Monoclinic Ag2CdGeTe2S2 from first principles

Ag2CdGeTe2S2 was derived from Ag2CdGeTe4 (I-4; itself a constructed crystal) by replacing 50% of the Te by S in an ordered pattern.

The geometry is from HSE06 (VASP, 500 eV cutoff) under symmetry constraints. Values from r2SCAN (VASP) and the machine-learned potential PET-OMat-S follow a separate relaxation.

Computing times, on virtual CPUs of a shared Intel Xeon server
Method | k-points | One run
HSE06 (VASP) | 3×3×3 | 5.4 min on 16 CPUs
r2SCAN (VASP) | 5×5×5 | 4.7 min on 4 CPUs
r2SCAN+D3(BJ) (VASP) | 5×5×5 | 8.6 min on 1 CPU
mTASK (VASP) | 5×5×5 | 9.9 min on 1 CPU
revPBE0 (VASP) | 3×3×3 | 5.3 min on 12 CPUs
PET-OMat-S | n/a | under 1 s on 1 CPU
One run is the wall time to compute the 8-atom cell from scratch, at fixed geometry with those k-points, plus any analysis of its bands, orbitals and charges, which differs between methods. Semilocal runs correct the energies, forces and stresses of HSE06 (VASP) for a coarse k-mesh, and a single run's time leaves them out.

A machine-learned potential finds that this structure, once disturbed, distorts and gains at least 6 meV per atom. Spin-orbit coupling is left out of the properties listed below, though the crystal holds Te. The formation energy's elemental references include the S8 molecule. The HSE06 k-mesh is coarse, which can put its gap about 0.05 eV off.

The crystal is monoclinic, C2 (No. 5), with a = 8.694 Å, b = 11.612 Å, c = 6.090 Å, β = 133.8°. Its sites are Ge 2b (0, 0.2625, 1/2); Ag 2a (0, 0.9727, 0), 2b (0, 0.7663, 1/2); Cd 2a (0, 0.4905, 0); S 4c (0.211, 0.3701, 0.492); Te 4c (0.270, 0.6339, 0.022).

At 0 K, PET-OMat-S finds a vibration that is very soft or unstable.

Property | HSE06 | r2SCAN | PET-OMat-S
Band gap (eV) | 1.31 | 0.74 | n/a
Formation energy (eV/atom) | −0.323 | −0.300 | −0.243
Volume per atom (Å³) | 27.72 | 27.41 | 28.23
Harmonic-mean electron mass (m_e) | n/a | 0.112 | n/a

In HSE06 the gap is direct. revPBE0 typically makes a semiconductor's gap 0.6 eV too wide. The hybrid revPBE0 in the program VASP disagrees on the band gap, giving 2.01 eV. PBEsol in the program VASP disagrees on the band gap, giving 0.19 eV.